Relaxed structures: P-62m Yb3Si5(10-10) on Im-3m W(110)

2 cells of Yb3Si5(10-10) on 8 of W(110), with [1-210] along [3-31]; the film is strained by +1.7% and −3.5% in the plane and +0.8% along its normal. The learned potential PET-MAD placed the film on the substrate, for up to three pairs of terminations. DFT then relaxed up to 6 Å on each side of the interface, with the rest of the substrate held and the rest of the film rigid, and the same atoms of each slab alone.

The interface (20 Si, 48 W and 12 Yb atoms), relaxed in r2SCAN+rVV10:
80
Lattice="-4.5594 5.1584 0 -6.3832 -5.1584 0 0 0 38.4" pbc="T T F"
W -5.47 -3.866 7.517
W -9.118 -1.287 7.517
W -6.382 -1.287 7.517
W -3.647 -1.287 7.517
W -7.294 1.292 7.517
W -4.559 1.292 7.517
W -1.823 1.292 7.517
W -5.47 3.871 7.517
W -6.382 -5.157 9.668
W -7.294 -2.578 9.668
W -4.558 -2.578 9.668
W -8.206 0.001 9.668
W -5.47 0.001 9.668
W -2.734 0.001 9.668
W -6.382 2.58 9.668
W -3.646 2.58 9.668
W -5.471 -3.869 11.896
W -9.119 -1.29 11.896
W -6.383 -1.29 11.896
W -3.647 -1.29 11.896
W -7.295 1.29 11.896
W -4.559 1.29 11.896
W -1.824 1.29 11.896
W -5.471 3.869 11.896
W -7.295 -2.58 14.136
W -4.559 -2.586 14.135
W -8.21 -0.001 14.131
W -5.473 0 14.133
W -2.735 0 14.132
W -0.002 0 14.137
W -6.383 2.58 14.134
W -3.648 2.578 14.135
W -6.382 -1.28 16.345
W -5.472 -3.886 16.371
W -9.126 -1.291 16.372
W -3.65 -1.289 16.356
W -7.292 1.287 16.355
W -4.556 1.28 16.352
W -1.819 1.292 16.369
W -5.472 3.887 16.368
W -4.567 -2.574 18.55
W -7.25 -2.533 18.539
W -6.366 2.569 18.531
W -8.215 0 18.637
W -5.473 -0.014 18.597
W -2.755 -0.007 18.632
W -3.676 2.538 18.561
W -0.009 0.004 18.659
Si -9.409 -1.306 20.495
Si -4.178 -1.119 20.533
Si -6.802 1.111 20.471
Si -1.674 1.434 20.492
Yb -5.96 3.894 21.207
Yb -5.15 -3.761 21.258
Yb -7.034 -1.261 22.255
Yb -3.945 1.263 22.255
Si -7.025 1.69 22.714
Si -10.023 -0.97 22.752
Si -3.976 -1.585 22.896
Si -7.536 -3.786 24.166
Si -9.087 -2.06 24.535
Si -5.953 0.508 24.469
Yb -9.105 1.065 24.632
Yb -5.91 3.599 24.592
Si -6.956 -4.508 26.373
Si -3.764 -1.929 26.373
Yb -6.839 -1.539 26.388
Si -9.974 -1.077 26.449
Yb -3.648 1.04 26.388
Si -6.783 1.502 26.449
Si -7.629 -3.718 28.474
Si -9.177 -1.969 28.468
Si -4.437 -1.139 28.474
Si -5.986 0.61 28.468
Yb -9.125 1.028 28.59
Yb -5.934 3.607 28.59
Yb -6.823 -1.503 30.416
Yb -3.631 1.076 30.416
Si -3.856 -1.874 30.564
Si -0.665 0.705 30.564

The strained slab of P-62m Yb3Si5(10-10) alone (20 Si and 12 Yb atoms), relaxed in r2SCAN+rVV10:
32
Lattice="-4.5594 5.1584 0 -6.3832 -5.1584 0 0 0 24" pbc="T T F"
Si -9.389 -1.723 7.041
Si -6.197 0.856 7.041
Si -7.796 -3.489 7.061
Si -4.604 -0.91 7.061
Yb -9.307 1.291 7.137
Yb -6.116 3.87 7.137
Yb -7.041 -1.289 9.029
Yb -3.849 1.29 9.029
Si -10.14 -0.861 9.079
Si -6.948 1.718 9.079
Si -7.15 -4.242 9.233
Si -3.958 -1.663 9.233
Si -9.299 -1.834 11.045
Si -6.107 0.745 11.045
Yb -9.261 1.255 11.081
Yb -6.07 3.834 11.081
Si -7.119 -4.311 12.955
Si -3.927 -1.732 12.955
Yb -7.002 -1.343 12.97
Si -10.137 -0.88 13.031
Yb -3.811 1.237 12.97
Si -6.946 1.699 13.031
Si -7.792 -3.521 15.056
Si -9.34 -1.772 15.05
Si -4.6 -0.942 15.056
Si -6.149 0.807 15.05
Yb -9.288 1.225 15.172
Yb -6.097 3.804 15.172
Yb -6.986 -1.306 16.998
Yb -3.794 1.273 16.998
Si -4.019 -1.677 17.146
Si -0.828 0.902 17.146

The interface (20 Si, 48 W and 12 Yb atoms), relaxed in r2SCAN+rVV10:
80
Lattice="-4.5594 5.1584 0 -6.3832 -5.1584 0 0 0 38.4" pbc="T T F"
W -5.47 -3.866 7.418
W -9.118 -1.287 7.418
W -6.382 -1.287 7.418
W -3.647 -1.287 7.418
W -7.294 1.292 7.418
W -4.559 1.292 7.418
W -1.823 1.292 7.418
W -5.47 3.871 7.418
W -6.382 -5.157 9.569
W -7.294 -2.578 9.569
W -4.558 -2.578 9.569
W -8.206 0.001 9.569
W -5.47 0.001 9.569
W -2.734 0.001 9.569
W -6.382 2.58 9.569
W -3.646 2.58 9.569
W -5.471 -3.869 11.797
W -9.119 -1.29 11.797
W -6.383 -1.29 11.797
W -3.647 -1.29 11.797
W -7.295 1.29 11.797
W -4.559 1.29 11.797
W -1.824 1.29 11.797
W -5.471 3.869 11.797
W -7.295 -2.589 14.037
W -4.561 -2.589 14.035
W -10.94 -0.001 14.038
W -8.208 -0.01 14.038
W -5.477 -0.005 14.026
W -2.731 -0.006 14.03
W -6.382 2.578 14.022
W -3.645 2.576 14.033
W -3.662 -1.303 16.245
W -4.543 1.286 16.228
W -5.482 -3.875 16.313
W -9.112 -1.303 16.292
W -6.369 -1.318 16.27
W -7.312 1.279 16.251
W -1.824 1.282 16.288
W -5.474 3.873 16.259
W -6.405 2.606 18.346
W -8.174 0.033 18.43
W -5.458 0.008 18.39
W -2.778 -0.045 18.489
W -3.666 2.588 18.482
W -4.555 5.12 18.521
W -7.299 -2.613 18.579
W -4.551 -2.6 18.599
Si -6.04 -1.312 20.417
Si -2.336 1.413 20.462
Yb -5.531 1.651 20.918
Yb -8.941 -0.901 20.976
Yb -3.328 -0.946 22.352
Si -7.987 1.278 22.542
Yb -6.514 -3.497 22.56
Si -6.443 -0.551 22.64
Si -3.202 2.002 22.649
Si -4.825 3.846 22.584
Yb -8.847 -0.898 24.513
Yb -5.639 1.67 24.488
Si -4.18 -3.045 24.578
Si -1.013 -0.469 24.602
Si -5.752 -1.287 24.755
Si -2.563 1.305 24.785
Yb -6.472 -3.552 26.504
Yb -3.28 -0.973 26.504
Si -7.844 1.07 26.492
Si -4.652 3.649 26.492
Si -4.066 -3.187 28.527
Si -5.626 -1.445 28.525
Yb -8.692 -1.071 28.488
Si -0.874 -0.608 28.527
Si -2.435 1.135 28.525
Yb -5.5 1.508 28.488
Si -6.304 -0.641 30.62
Si -7.863 1.083 30.557
Si -3.112 1.938 30.62
Si -4.672 3.662 30.557
Yb -6.414 -3.64 30.654
Yb -3.223 -1.061 30.654

The strained slab of P-62m Yb3Si5(10-10) alone (20 Si and 12 Yb atoms), relaxed in r2SCAN+rVV10:
32
Lattice="-4.5594 5.1584 0 -6.3832 -5.1584 0 0 0 24" pbc="T T F"
Si -5.766 -1.393 7.128
Si -2.575 1.186 7.128
Yb -8.693 -1.088 7.27
Yb -5.501 1.491 7.27
Si -7.995 1.206 8.967
Si -4.803 3.785 8.967
Yb -6.582 -3.542 9.085
Yb -3.39 -0.963 9.085
Si -6.43 -0.582 9.164
Si -3.239 1.998 9.164
Si -4.232 -3.091 11.03
Yb -8.873 -0.931 10.999
Si -1.041 -0.512 11.03
Yb -5.681 1.648 10.999
Si -5.78 -1.316 11.279
Si -2.589 1.263 11.279
Yb -6.536 -3.561 12.995
Yb -3.344 -0.981 12.995
Si -7.908 1.061 12.983
Si -4.716 3.641 12.983
Si -4.13 -3.196 15.018
Si -5.69 -1.453 15.016
Yb -8.756 -1.079 14.979
Si -0.938 -0.617 15.018
Si -2.498 1.126 15.016
Yb -5.564 1.5 14.979
Si -7.927 1.075 17.048
Si -4.736 3.654 17.048
Yb -6.478 -3.648 17.144
Yb -3.287 -1.069 17.144
Si -6.367 -0.649 17.111
Si -3.176 1.93 17.111
